Relaxed structures from a DFT study of interstitial H in amorphous In-Ga-Zn oxide (In:Ga:Zn = 3:1:2)

They can include metastable forms and reference structures, such as a clean host or a free molecule. Learned potentials proposed many of the starting structures, and made any amorphous part.

A periodic cell (Ga12In36O96Zn24), relaxed in r2SCAN:
168
Lattice="12.8884 0 0 0 12.8884 0 0 0 12.8884" pbc="T T T"
In 10.513 2.028 0.043
In 9.174 5.104 0.15
O 3.342 5.827 0.056
Zn 3.516 1.252 0.205
O 9.792 10.341 0.189
In 0.58 12.35 0.153
O 9.059 0.342 0.369
O 10.543 6.916 0.357
O 12.708 9.842 0.456
O 4.362 2.951 0.595
In 6.489 3.045 0.565
O 8.605 2.853 0.758
O 4.806 10.461 1.116
O 1.95 1.033 1.245
O 0.44 7.185 1.185
O 7.993 7.622 1.436
Zn 11.207 10.777 1.397
O 0.344 4.541 1.548
O 5.113 7.422 1.537
In 6.451 9.166 1.481
Ga 5.682 12.261 1.456
In 0.325 2.425 1.575
Zn 6.573 6.063 1.579
O 7.363 11.353 1.644
In 1.412 9.02 1.658
O 12.354 12.394 1.905
O 6.555 1.128 2.015
Ga 8.413 1.415 1.988
In 11.708 6.018 2.027
O 2.125 10.964 2.096
O 11.153 2.236 2.204
O 9.74 5.168 2.186
O 6.147 4.268 2.308
Zn 4.29 3.695 2.512
O 3.13 5.154 2.942
Zn 2.903 0.99 2.981
O 4.592 12.443 2.982
In 3.949 10.392 3.15
O 2.866 8.431 3.167
O 10.531 10.872 3.218
O 9.193 0.321 3.255
Zn 11.114 0.478 3.314
In 8.97 6.974 3.281
O 11.008 7.493 3.378
O 5.947 9.661 3.433
O 1.173 2.526 3.472
O 8.3 2.824 3.525
In 4.235 6.789 3.474
In 8.477 11.119 3.456
In 0.704 11.685 3.525
O 6.859 6.532 3.642
O 0.213 9.617 3.648
In 10.238 3.694 3.746
O 4.16 2.235 3.841
In 1.291 4.648 3.767
O 12.022 4.867 3.987
In 5.774 0.862 4.084
O 8.712 9.035 4.222
In 7.099 4.378 4.305
In 11.031 9.352 4.495
O 2.192 12.879 4.464
O 12.377 0.097 4.796
O 9.171 5.386 4.843
O 1.183 6.589 4.814
In 6.713 8.413 4.845
O 7.342 12.223 4.816
Zn 8.504 1.331 4.914
Zn 11.999 6.501 4.978
In 1.625 8.762 4.952
O 5.201 4.629 5.116
O 3.493 10.209 5.237
O 10.229 2.125 5.265
In 0.955 1.782 5.389
O 4.726 7.436 5.406
O 6.73 1.948 5.618
Zn 3.832 3.332 5.562
O 1.98 3.929 5.699
O 11.819 8.067 5.97
O 1.054 10.592 6.226
In 2.937 11.968 6.247
O 7.257 7.213 6.428
Ga 6.648 11.565 6.411
O 5.127 12.662 6.385
O 6.387 9.772 6.504
O 10.77 10.559 6.526
Zn 8.801 6.061 6.63
Zn 4.194 8.93 6.553
O 12.534 2.847 6.743
In 2.047 5.964 6.653
In 5.646 5.814 6.79
In 12.505 12.041 6.76
O 7.448 4.598 6.884
O 2.209 8.124 6.904
O 1.443 0.529 6.995
Ga 10.827 2.192 6.967
Ga 5.658 1.483 7.065
O 3.974 2.148 7.157
Zn 10.802 8.709 7.441
Zn 9.665 11.813 7.496
O 3.791 5.488 7.634
O 11.061 0.473 7.691
O 7.792 12.095 7.753
O 0.531 5.502 8.018
In 0.97 9.416 8.008
O 9.681 3.053 8.097
O 9.299 7.614 8.11
In 7.115 8.45 8.087
Ga 7.893 3.499 8.241
Ga 0.392 3.686 8.192
O 3.138 11.822 8.393
O 6.568 2.198 8.541
O 4.635 9.005 8.455
In 2.718 1.165 8.64
O 12.814 11.19 8.742
O 6.174 6.628 8.853
O 12.204 8.491 8.893
O 1.994 3.203 9.084
Zn 3.195 4.738 9.336
Ga 3.763 10.379 9.332
Zn 12.642 6.552 9.436
Zn 4.4 7.274 9.374
O 9.99 11.584 9.483
O 12.173 3.067 9.574
Zn 8.017 11.364 9.602
O 10.884 5.769 9.657
O 7.54 9.523 9.711
In 11.471 0.375 9.834
O 2.079 9.651 9.816
O 0.904 0.742 9.857
O 8.093 4.292 9.897
Ga 9.747 7.149 9.874
O 4.345 1.127 10.09
Ga 5.587 2.493 10.131
In 10.245 3.796 10.085
O 2.848 6.517 10.059
In 11.417 10.235 10.122
Zn 1.247 11.688 10.21
O 4.9 4.206 10.441
In 6.7 5.732 10.723
O 10.037 1.61 10.801
O 4.75 10.713 10.838
In 0.764 2.504 10.935
Zn 2.058 8.032 10.927
O 10.534 8.555 10.975
Zn 6.148 9.309 11.03
Zn 5.418 12.596 11.047
O 8.495 6.832 11.192
O 0.442 6.893 11.291
O 12.198 11.833 11.293
O 7.438 12.188 11.272
Zn 8.27 1.083 11.433
O 5.365 7.522 11.402
O 6.658 2.099 11.555
O 2.192 11.875 11.896
O 1.862 3.743 12.054
O 10.667 4.013 12.148
Zn 3.796 4.176 12.087
In 12.079 8.063 12.467
O 7.315 9.681 12.516
O 12.588 1.571 12.589
In 8.998 8.394 12.601
Zn 3.54 10.71 12.571
O 7.06 5.083 12.743
O 2.792 8.707 12.694
Ga 4.16 7.424 12.815
O 4.858 12.877 12.847
In 1.306 5.602 12.873
Ga 8.32 11.447 12.862

A periodic cell (Ga12HIn36O96Zn24, charge +1), relaxed in r2SCAN:
169
Lattice="12.8884 0 0 0 12.8884 0 0 0 12.8884" pbc="T T T"
Zn 3.456 1.122 0.043
In 10.533 2.032 0.036
O 9.789 10.336 0.14
In 9.199 5.063 0.247
In 0.611 12.356 0.169
O 9.082 0.33 0.325
O 10.524 6.893 0.361
O 12.683 9.842 0.423
O 4.356 2.84 0.484
In 6.491 3.017 0.509
O 8.611 2.846 0.823
O 4.799 10.475 1.129
O 1.966 1.046 1.233
O 0.478 7.2 1.173
O 7.974 7.64 1.413
Zn 11.185 10.796 1.364
O 0.298 4.527 1.48
Zn 6.525 6.123 1.531
In 6.428 9.173 1.471
Ga 5.689 12.276 1.455
In 0.331 2.424 1.563
O 5.06 7.441 1.605
In 1.391 9.087 1.624
O 7.377 11.401 1.614
Ga 8.418 1.3 1.89
O 12.331 12.403 1.888
O 6.565 1.165 2.038
In 11.773 6.038 2.037
O 2.123 11.037 2.023
O 5.993 4.309 2.132
O 11.158 2.244 2.215
Zn 4.174 3.593 2.349
O 9.788 5.187 2.278
O 3.04 5.061 2.744
Zn 2.933 0.989 2.952
O 4.603 12.452 2.979
O 2.801 8.558 3.143
In 9.056 7.047 3.226
In 3.967 10.405 3.155
O 10.459 10.902 3.173
O 9.162 0.376 3.275
Zn 11.098 0.467 3.313
O 11.065 7.583 3.298
O 6.054 9.712 3.441
O 1.176 2.502 3.457
In 8.411 11.081 3.46
In 0.739 11.746 3.486
O 8.304 2.99 3.645
O 7.096 6.431 3.644
In 3.807 6.765 3.563
O 0.206 9.699 3.614
O 4.202 2.246 3.822
In 10.306 3.703 3.779
In 1.307 4.604 3.798
In 6.873 4.366 4.013
O 12.117 4.922 3.971
In 5.782 0.847 4.111
O 8.742 9.007 4.266
O 2.228 0.011 4.463
In 11.072 9.411 4.451
O 1.74 6.574 4.698
O 12.39 0.096 4.784
In 6.72 8.315 4.798
O 7.318 12.234 4.802
Zn 8.504 1.404 4.893
Zn 11.58 6.435 5.041
In 1.488 8.749 4.984
O 5.158 4.619 5.096
O 9.742 5.675 5.097
O 3.54 10.224 5.23
O 10.254 2.136 5.265
O 4.774 7.419 5.327
In 0.973 1.772 5.384
Zn 3.83 3.282 5.588
O 6.732 1.945 5.696
O 1.977 3.863 5.717
O 12.061 8.076 5.859
O 1.093 10.585 6.237
In 2.958 11.957 6.243
H 7.011 3.488 6.33
O 7.283 7.1 6.446
O 6.435 9.7 6.449
Ga 6.676 11.499 6.383
O 5.157 12.601 6.411
Zn 4.18 8.9 6.507
O 10.843 10.545 6.466
Zn 9.05 6.393 6.646
O 12.545 2.827 6.743
In 2.087 5.968 6.676
In 5.635 5.805 6.761
In 12.551 12.046 6.753
O 7.284 4.278 6.872
O 2.234 8.132 6.907
O 1.464 0.516 6.99
Ga 10.847 2.174 6.971
Ga 5.672 1.377 7.137
O 4.013 2.1 7.176
Zn 11.002 8.734 7.368
Zn 9.715 11.773 7.468
O 3.819 5.37 7.586
O 11.077 0.45 7.676
O 7.836 12.034 7.708
O 0.518 5.512 7.956
In 1.063 9.447 8.049
O 9.703 3.021 8.119
O 9.39 7.754 8.063
In 7.086 8.445 8.065
Ga 0.422 3.695 8.162
Ga 7.931 3.377 8.364
O 4.661 9.007 8.421
O 3.15 11.821 8.399
In 2.713 1.165 8.643
O 6.601 2.081 8.613
O 12.852 11.198 8.743
O 6.172 6.6 8.828
O 12.277 8.494 8.877
O 2.014 3.209 9.068
Zn 3.227 4.737 9.334
Ga 3.803 10.381 9.322
Zn 12.684 6.548 9.421
Zn 4.431 7.297 9.402
O 10.034 11.556 9.462
O 12.205 3.136 9.567
O 10.887 5.815 9.597
Zn 8.063 11.33 9.565
O 7.538 9.508 9.687
In 11.499 0.353 9.823
O 0.89 0.76 9.838
Ga 9.774 7.213 9.835
O 8.137 4.338 9.886
O 2.81 6.556 9.915
O 2.124 9.681 9.868
O 4.322 1.113 10.136
In 10.295 3.847 10.088
In 11.476 10.23 10.131
Ga 5.567 2.467 10.161
Zn 1.29 11.72 10.228
O 4.93 4.201 10.429
In 6.725 5.749 10.723
O 10.083 1.617 10.783
O 4.774 10.701 10.838
In 0.763 2.519 10.925
Zn 2.083 8.012 10.932
O 10.578 8.558 10.967
Zn 6.166 9.293 11.016
Zn 5.463 12.562 11.026
O 8.462 6.937 11.087
O 7.476 12.18 11.219
O 0.459 6.879 11.284
O 12.258 11.827 11.293
Zn 8.318 1.059 11.352
O 5.358 7.52 11.4
O 6.736 2.117 11.516
O 2.275 12.007 11.906
O 1.876 3.745 12.033
Zn 3.801 4.154 12.07
O 10.657 4.016 12.157
In 12.081 8.031 12.466
O 7.302 9.689 12.512
O 12.596 1.573 12.578
In 8.991 8.389 12.571
Zn 3.546 10.712 12.558
O 7.123 5.1 12.731
O 2.805 8.734 12.682
O 4.95 0.004 12.822
O 3.356 5.848 12.835
Ga 4.169 7.45 12.848
Ga 8.311 11.426 12.821
In 1.324 5.59 12.876

A periodic cell (Ga12HIn36O96Zn24, charge +1), relaxed in HSE06:
169
Lattice="12.8884 0 0 0 12.8884 0 0 0 12.8884" pbc="T T T"
In 10.547 2.033 0.039
Zn 3.487 1.168 0.094
O 3.336 5.82 0.076
O 9.769 10.309 0.138
In 0.592 12.405 0.146
O 9.111 0.292 0.314
In 9.221 5.053 0.261
O 10.512 6.887 0.342
O 12.666 9.812 0.422
O 4.391 2.869 0.489
In 6.524 3.028 0.518
O 8.628 2.803 0.849
O 4.792 10.471 1.135
O 0.476 7.197 1.151
O 1.972 1.079 1.254
Zn 11.18 10.785 1.347
O 0.293 4.527 1.425
O 7.97 7.645 1.411
Ga 5.673 12.25 1.449
Zn 6.532 6.132 1.522
In 6.404 9.153 1.461
In 0.337 2.445 1.592
O 5.043 7.43 1.622
In 1.379 9.092 1.607
O 7.375 11.409 1.608
Ga 8.417 1.216 1.844
O 12.341 12.392 1.871
O 6.571 1.154 2.028
In 11.793 6.044 2.023
O 2.125 11.023 2.042
O 6.018 4.316 2.139
O 11.174 2.236 2.211
O 9.817 5.199 2.269
Zn 4.198 3.608 2.354
O 3.074 5.043 2.86
Zn 2.96 0.949 2.966
O 4.607 12.447 2.98
In 9.064 7.057 3.211
O 2.752 8.575 3.155
In 3.955 10.402 3.159
O 10.432 10.922 3.156
O 9.137 0.405 3.305
Zn 11.087 0.457 3.304
O 11.06 7.6 3.264
O 6.016 9.664 3.42
O 1.149 2.534 3.498
In 3.784 6.818 3.521
In 8.394 11.075 3.454
In 0.737 11.746 3.472
O 7.116 6.449 3.644
O 0.18 9.724 3.614
O 8.326 3.088 3.706
O 4.226 2.224 3.81
In 10.325 3.726 3.772
In 1.318 4.612 3.851
O 12.132 4.939 3.939
In 6.869 4.411 4.02
In 5.818 0.836 4.085
O 8.731 9.014 4.244
In 11.053 9.429 4.422
O 2.209 0.005 4.468
O 1.69 6.59 4.707
O 12.39 0.086 4.779
In 6.713 8.309 4.79
O 7.241 12.164 4.761
Zn 8.527 1.499 4.888
Zn 11.582 6.461 5.003
In 1.417 8.742 4.984
O 9.761 5.716 5.089
O 5.216 4.548 5.19
O 3.551 10.252 5.226
O 10.293 2.176 5.27
O 4.766 7.392 5.292
In 0.948 1.743 5.383
Zn 3.837 3.226 5.558
O 6.747 1.889 5.694
O 2.019 3.904 5.755
O 12.05 8.11 5.821
O 1.09 10.589 6.24
In 2.955 11.952 6.251
H 7.033 3.521 6.355
O 7.265 7.098 6.44
O 6.435 9.676 6.442
O 10.844 10.564 6.44
Ga 6.657 11.477 6.376
Zn 4.156 8.883 6.462
O 5.151 12.574 6.486
Zn 9.033 6.401 6.638
In 2.1 5.983 6.66
In 12.55 12.039 6.745
O 12.57 2.829 6.753
In 5.652 5.791 6.777
O 7.317 4.279 6.915
O 2.202 8.146 6.888
O 1.475 0.516 6.984
Ga 10.868 2.187 6.981
Ga 5.69 1.357 7.146
O 4.037 2.095 7.183
Zn 10.995 8.754 7.341
Zn 9.721 11.784 7.458
O 11.096 0.457 7.675
O 3.829 5.599 7.69
O 7.841 12.009 7.68
O 0.57 5.525 7.977
O 9.386 7.773 8.049
In 1.056 9.461 8.042
O 9.718 3.006 8.142
In 7.067 8.438 8.058
Ga 0.449 3.709 8.159
Ga 7.947 3.365 8.397
O 4.621 8.983 8.388
O 3.109 11.801 8.414
In 2.726 1.164 8.635
O 6.614 2.077 8.622
O 12.843 11.203 8.738
O 6.195 6.603 8.836
O 12.267 8.512 8.849
O 2.034 3.195 9.039
Zn 4.365 7.22 9.241
Ga 3.791 10.354 9.312
Zn 3.214 4.721 9.366
Zn 12.653 6.559 9.405
O 10.035 11.544 9.448
Zn 8.058 11.319 9.548
O 12.23 3.206 9.579
O 10.862 5.831 9.582
O 7.486 9.515 9.665
In 11.489 0.331 9.819
O 0.881 0.777 9.835
Ga 9.765 7.239 9.82
O 2.113 9.653 9.848
O 8.15 4.338 9.906
O 4.343 1.1 10.112
In 10.307 3.863 10.088
O 2.89 6.498 10.11
In 11.476 10.231 10.12
Ga 5.582 2.454 10.176
Zn 1.291 11.731 10.211
O 4.945 4.184 10.439
In 6.73 5.768 10.733
O 10.11 1.603 10.795
O 4.756 10.674 10.827
In 0.756 2.524 10.917
Zn 2.079 8.017 10.941
O 10.586 8.568 10.956
Zn 6.148 9.248 11.019
Zn 5.445 12.535 11.03
O 8.451 6.976 11.062
O 7.478 12.169 11.215
O 0.44 6.894 11.271
O 12.242 11.828 11.284
Zn 8.33 1.044 11.359
O 6.749 2.11 11.535
O 5.407 7.476 11.479
O 1.891 3.781 11.949
O 2.231 11.97 11.914
Zn 3.814 4.191 12.081
O 10.637 4.001 12.151
In 12.063 8.022 12.462
O 7.286 9.678 12.519
O 12.615 1.597 12.593
In 8.977 8.378 12.567
Zn 3.532 10.698 12.556
O 7.167 5.093 12.738
O 2.809 8.715 12.696
In 1.31 5.593 12.826
Ga 4.158 7.412 12.848
Ga 8.295 11.394 12.808
O 4.923 12.876 12.826

A periodic cell (Ga12HIn36O96Zn24, charge +1), relaxed in r2SCAN:
169
Lattice="12.8884 0 0 0 12.8884 0 0 0 12.8884" pbc="T T T"
In 10.504 2.037 0.02
In 1.321 5.617 0.035
Ga 4.191 7.386 0.002
O 3.36 5.793 0.142
In 0.557 12.347 0.096
Zn 3.526 1.229 0.172
In 9.193 5.107 0.226
O 9.785 10.32 0.198
O 9.078 0.305 0.294
O 10.563 6.923 0.316
O 12.716 9.868 0.426
O 4.363 2.928 0.556
In 6.499 3.068 0.589
O 8.626 2.828 0.851
O 0.479 7.237 1.134
O 1.949 1.024 1.205
O 4.801 10.409 1.161
Zn 11.206 10.778 1.391
Ga 5.648 12.228 1.434
O 8.029 7.594 1.506
In 6.462 9.132 1.495
In 0.335 2.416 1.557
In 1.428 9.079 1.64
O 7.36 11.41 1.611
O 0.278 4.593 1.697
Zn 6.622 6.057 1.716
O 5.11 7.398 1.671
Ga 8.372 1.235 1.835
In 11.731 6.16 1.939
O 12.374 12.38 1.88
O 6.519 1.142 1.97
O 2.185 10.98 2.112
O 11.176 2.172 2.177
O 6.064 4.269 2.328
O 9.884 5.161 2.283
Zn 4.207 3.696 2.432
Zn 2.898 0.988 2.948
O 3.061 5.148 2.917
O 4.579 12.446 2.962
O 9.132 0.368 3.232
In 3.973 10.379 3.214
O 10.452 10.971 3.195
Zn 11.065 0.328 3.292
O 2.737 8.46 3.288
O 1.206 2.49 3.447
In 9.08 6.967 3.401
O 11.127 7.53 3.352
O 6.085 9.722 3.449
In 4.066 6.809 3.5
In 8.377 11.11 3.468
In 0.757 11.718 3.502
O 8.265 2.952 3.637
In 10.245 3.515 3.633
O 0.125 9.701 3.551
O 4.146 2.257 3.806
In 1.269 4.601 3.77
O 7.101 6.376 3.784
In 5.744 0.867 4.056
O 8.777 9.044 4.246
In 6.885 4.253 4.371
O 2.215 0.028 4.48
O 12.039 4.404 4.45
In 10.994 9.445 4.472
O 12.383 0.076 4.778
O 0.968 6.467 4.808
O 7.315 12.302 4.824
Zn 8.44 1.352 4.897
In 6.756 8.405 4.865
In 1.249 8.636 4.952
Zn 11.719 6.449 5.082
O 5.039 4.684 5.168
O 9.841 5.872 5.16
O 10.2 2.041 5.265
H 12.149 3.964 5.333
O 4.785 7.469 5.33
O 3.707 10.35 5.282
In 0.949 1.725 5.364
Zn 3.777 3.274 5.541
O 6.631 2.029 5.577
O 1.947 3.908 5.718
O 12.01 8.221 5.898
O 1.102 10.576 6.188
In 2.957 11.986 6.276
Ga 6.652 11.61 6.435
O 7.232 7.234 6.486
Zn 4.075 8.895 6.462
O 6.546 9.814 6.492
O 10.778 10.596 6.499
O 5.135 12.701 6.471
In 1.994 5.921 6.628
O 12.485 2.897 6.688
O 7.491 4.626 6.737
Zn 8.843 6.187 6.712
In 12.524 12.018 6.746
In 5.651 5.844 6.797
O 2.169 8.08 6.798
O 1.432 0.534 7.011
Ga 10.786 2.169 6.963
Ga 5.633 1.528 7.077
O 3.94 2.18 7.18
Zn 10.867 8.716 7.386
Zn 9.668 11.839 7.477
O 11.101 0.478 7.694
O 3.765 5.653 7.68
O 7.811 12.178 7.754
O 0.501 5.495 8.016
In 1.004 9.401 7.989
O 9.659 3.058 8.085
O 9.328 7.726 8.124
In 7.076 8.504 8.108
Ga 7.887 3.572 8.171
Ga 0.36 3.679 8.188
O 4.615 8.989 8.353
O 3.086 11.81 8.446
O 6.556 2.287 8.512
In 2.719 1.178 8.662
O 12.856 11.173 8.72
O 6.159 6.641 8.877
O 12.227 8.485 8.868
O 1.97 3.23 9.098
Zn 4.311 7.229 9.187
Zn 3.202 4.732 9.341
Ga 3.775 10.34 9.312
Zn 12.624 6.556 9.441
O 9.992 11.597 9.46
O 12.142 3.055 9.561
O 10.859 5.791 9.644
Zn 8.017 11.374 9.57
O 7.508 9.551 9.742
In 11.466 0.404 9.83
O 8.073 4.37 9.828
O 2.112 9.569 9.786
O 0.93 0.767 9.88
Ga 9.74 7.193 9.869
O 4.385 1.129 10.076
Ga 5.617 2.511 10.141
In 10.206 3.825 10.073
In 11.427 10.253 10.078
O 2.934 6.471 10.182
Zn 1.296 11.7 10.152
O 4.889 4.203 10.455
O 10.02 1.638 10.785
In 6.689 5.775 10.765
O 4.749 10.667 10.825
In 0.746 2.539 10.936
Zn 2.104 8.006 10.961
O 10.548 8.586 10.966
Zn 5.407 12.559 11.008
Zn 6.138 9.262 11.059
O 8.493 6.871 11.188
O 0.46 6.873 11.285
O 12.177 11.857 11.261
O 7.421 12.18 11.251
Zn 8.262 1.062 11.366
O 6.698 2.138 11.565
O 5.45 7.491 11.553
O 2.174 11.81 11.873
Zn 3.769 4.181 12.078
O 1.805 3.734 12.159
O 10.637 4.027 12.15
In 12.103 8.108 12.396
O 7.312 9.668 12.543
O 12.573 1.589 12.573
In 8.996 8.38 12.623
Zn 3.559 10.703 12.579
O 2.827 8.678 12.734
O 7.109 5.091 12.804
Ga 8.304 11.406 12.823
O 4.814 12.796 12.813

A periodic cell (Ga12HIn36O96Zn24, charge +1), relaxed in HSE06:
169
Lattice="12.8884 0 0 0 12.8884 0 0 0 12.8884" pbc="T T T"
In 10.519 2.018 0.013
In 1.313 5.605 0.028
In 0.549 12.395 0.068
Zn 3.548 1.265 0.204
O 3.338 5.794 0.171
O 9.761 10.295 0.201
O 9.098 0.278 0.282
In 9.222 5.056 0.277
O 10.548 6.888 0.312
O 12.692 9.809 0.422
O 4.394 2.957 0.561
In 6.525 3.078 0.591
O 8.644 2.793 0.878
O 0.477 7.216 1.128
O 1.958 1.052 1.223
O 4.794 10.416 1.16
Zn 11.207 10.759 1.366
Ga 5.632 12.211 1.428
O 8.028 7.612 1.513
In 6.442 9.126 1.492
In 0.342 2.422 1.578
In 1.409 9.078 1.626
O 7.356 11.423 1.612
O 0.287 4.59 1.706
Zn 6.634 6.077 1.703
O 5.1 7.395 1.657
Ga 8.373 1.17 1.799
In 11.738 6.162 1.945
O 12.387 12.358 1.854
O 6.528 1.146 1.957
O 2.183 10.961 2.115
O 11.191 2.148 2.167
O 6.095 4.286 2.32
O 9.913 5.151 2.304
Zn 4.238 3.722 2.447
Zn 2.907 0.985 2.975
O 3.082 5.152 2.983
O 4.588 12.454 2.963
In 3.96 10.394 3.219
O 10.436 10.992 3.177
Zn 11.054 0.281 3.288
O 9.111 0.393 3.254
O 11.123 7.554 3.319
O 2.691 8.477 3.286
In 9.094 6.99 3.404
O 6.029 9.668 3.433
O 1.186 2.499 3.477
In 4.027 6.868 3.464
In 8.369 11.117 3.466
In 0.763 11.719 3.481
In 10.27 3.474 3.613
O 0.111 9.726 3.56
O 8.284 3.019 3.706
O 4.163 2.258 3.799
In 1.275 4.601 3.792
O 7.127 6.401 3.776
In 5.772 0.888 4.014
O 8.764 9.072 4.227
In 6.906 4.321 4.357
O 12.023 4.399 4.447
O 2.204 0.011 4.484
In 10.982 9.467 4.452
O 12.389 0.054 4.775
O 0.944 6.466 4.807
O 7.254 12.258 4.79
Zn 8.442 1.402 4.913
In 6.745 8.399 4.86
In 1.206 8.638 4.952
Zn 11.717 6.469 5.074
O 5.101 4.633 5.227
O 9.843 5.961 5.174
O 10.222 2.035 5.278
H 12.138 3.963 5.323
O 4.773 7.451 5.294
O 3.702 10.367 5.279
In 0.926 1.697 5.364
Zn 3.787 3.264 5.549
O 6.634 1.95 5.593
O 1.967 3.937 5.725
O 12.001 8.255 5.866
O 1.107 10.573 6.215
In 2.955 11.981 6.293
Zn 4.055 8.877 6.428
Ga 6.644 11.593 6.426
O 7.203 7.232 6.483
O 6.556 9.798 6.479
O 10.788 10.615 6.475
In 1.996 5.931 6.62
O 5.123 12.646 6.586
O 12.5 2.891 6.695
Zn 8.834 6.205 6.726
In 12.531 12.006 6.748
O 7.518 4.64 6.78
In 5.662 5.827 6.818
O 2.144 8.08 6.775
O 1.441 0.532 7.005
Ga 10.801 2.169 6.976
Ga 5.638 1.487 7.098
O 3.949 2.153 7.178
Zn 10.868 8.741 7.367
Zn 9.685 11.847 7.474
O 11.127 0.478 7.705
O 3.765 5.681 7.676
O 7.827 12.16 7.726
O 0.516 5.506 8.01
In 1.005 9.4 7.993
O 9.668 3.039 8.105
O 9.324 7.761 8.116
In 7.06 8.502 8.095
Ga 7.898 3.565 8.192
Ga 0.377 3.694 8.18
O 4.59 8.991 8.328
O 6.56 2.288 8.518
O 3.032 11.804 8.484
In 2.722 1.194 8.658
O 12.851 11.171 8.731
O 6.16 6.642 8.882
O 12.223 8.496 8.851
O 1.979 3.231 9.084
Zn 4.305 7.229 9.164
Zn 3.218 4.735 9.336
Ga 3.765 10.328 9.306
Zn 12.601 6.555 9.428
O 10.004 11.574 9.452
O 12.16 3.128 9.571
O 10.832 5.812 9.648
Zn 8.021 11.371 9.552
O 7.456 9.568 9.711
In 11.458 0.374 9.831
O 8.088 4.367 9.845
O 2.112 9.538 9.771
O 0.916 0.792 9.879
Ga 9.733 7.23 9.855
O 4.397 1.13 10.061
In 10.214 3.84 10.075
In 11.444 10.252 10.09
Zn 1.33 11.726 10.114
Ga 5.628 2.508 10.151
O 2.968 6.461 10.213
O 4.901 4.195 10.462
O 10.046 1.622 10.79
In 6.714 5.785 10.763
O 4.73 10.655 10.823
In 0.736 2.557 10.925
Zn 2.095 7.988 10.958
O 10.568 8.592 10.97
Zn 5.389 12.546 11.013
O 8.459 6.95 11.141
Zn 6.133 9.251 11.06
O 7.426 12.171 11.246
O 0.454 6.858 11.284
O 12.157 11.864 11.271
Zn 8.27 1.052 11.363
O 6.715 2.145 11.573
O 5.461 7.474 11.573
O 2.142 11.797 11.873
O 1.806 3.747 12.128
O 10.625 3.999 12.15
Zn 3.774 4.201 12.083
In 12.087 8.064 12.394
O 12.592 1.612 12.585
In 8.984 8.363 12.63
O 7.299 9.658 12.554
Zn 3.536 10.69 12.576
O 2.82 8.667 12.736
O 7.167 5.091 12.803
Ga 8.29 11.381 12.813
O 4.808 12.809 12.818
Ga 4.179 7.375 12.877
